Relaxed structures: Fr4NaAg3S4

Hydrostatic pressure was applied to Fr4NaAg3S4. The atoms and the lattice relaxed at each pressure.

Fr4NaAg3S4 (C2/m), at 1 GPa, relaxed in r2SCAN (VASP):
{"group": "C2/m", "cell": {"a": 15.594, "b": 7.064, "c": 8.663, "beta": 121.99}, "sites": [["Ag", "2d", 0, 0.5, 0.5], ["Ag", "4i", 0.2456, 0.5, 0.7396], ["Fr", "4i", 0.1246, 0, 0.7484], ["Fr", "4i", 0.1265, 0.5, 0.2524], ["Na", "2a", 0, 0, 0], ["S", "4i", 0.1215, 0.5, 0.8176], ["S", "4i", 0.1333, 0, 0.3435]]}

Fr4NaAg3S4 (C2/m), at 1 GPa, relaxed in PBEsol (VASP):
{"group": "C2/m", "cell": {"a": 15.319, "b": 6.943, "c": 8.551, "beta": 122.06}, "sites": [["Ag", "2d", 0, 0.5, 0.5], ["Ag", "4i", 0.2449, 0.5, 0.7376], ["Fr", "4i", 0.1249, 0, 0.7482], ["Fr", "4i", 0.1259, 0.5, 0.2513], ["Na", "2a", 0, 0, 0], ["S", "4i", 0.1214, 0.5, 0.8194], ["S", "4i", 0.1342, 0, 0.3488]]}

Fr4NaAg3S4 (C2/m), at 2 GPa, relaxed in r2SCAN (VASP):
{"group": "C2/m", "cell": {"a": 15.414, "b": 6.941, "c": 8.544, "beta": 121.94}, "sites": [["Ag", "2d", 0, 0.5, 0.5], ["Ag", "4i", 0.2457, 0.5, 0.7397], ["Fr", "4i", 0.1243, 0, 0.7488], ["Fr", "4i", 0.1263, 0.5, 0.2496], ["Na", "2a", 0, 0, 0], ["S", "4i", 0.1217, 0.5, 0.8218], ["S", "4i", 0.133, 0, 0.347]]}

Fr4NaAg3S4 (C2/m), at 2 GPa, relaxed in PBEsol (VASP):
{"group": "C2/m", "cell": {"a": 15.14, "b": 6.818, "c": 8.446, "beta": 122.08}, "sites": [["Ag", "2d", 0, 0.5, 0.5], ["Ag", "4i", 0.2446, 0.5, 0.7371], ["Fr", "4i", 0.1245, 0, 0.7485], ["Fr", "4i", 0.1257, 0.5, 0.2482], ["Na", "2a", 0, 0, 0], ["S", "4i", 0.1215, 0.5, 0.8237], ["S", "4i", 0.134, 0, 0.3522]]}

Fr4NaAg3S4 (C2/m), at 4 GPa, relaxed in r2SCAN (VASP):
{"group": "C2/m", "cell": {"a": 15.116, "b": 6.744, "c": 8.409, "beta": 122.13}, "sites": [["Ag", "2d", 0, 0.5, 0.5], ["Ag", "4i", 0.2454, 0.5, 0.7384], ["Fr", "4i", 0.1239, 0, 0.7494], ["Fr", "4i", 0.1258, 0.5, 0.2461], ["Na", "2a", 0, 0, 0], ["S", "4i", 0.1221, 0.5, 0.8279], ["S", "4i", 0.1327, 0, 0.3523]]}

Fr4NaAg3S4 (C2/m), at 4 GPa, relaxed in PBEsol (VASP):
{"group": "C2/m", "cell": {"a": 14.861, "b": 6.623, "c": 8.308, "beta": 122.22}, "sites": [["Ag", "2d", 0, 0.5, 0.5], ["Ag", "4i", 0.2443, 0.5, 0.7361], ["Fr", "4i", 0.124, 0, 0.749], ["Fr", "4i", 0.1254, 0.5, 0.2447], ["Na", "2a", 0, 0, 0], ["S", "4i", 0.1219, 0.5, 0.8299], ["S", "4i", 0.1337, 0, 0.3573]]}
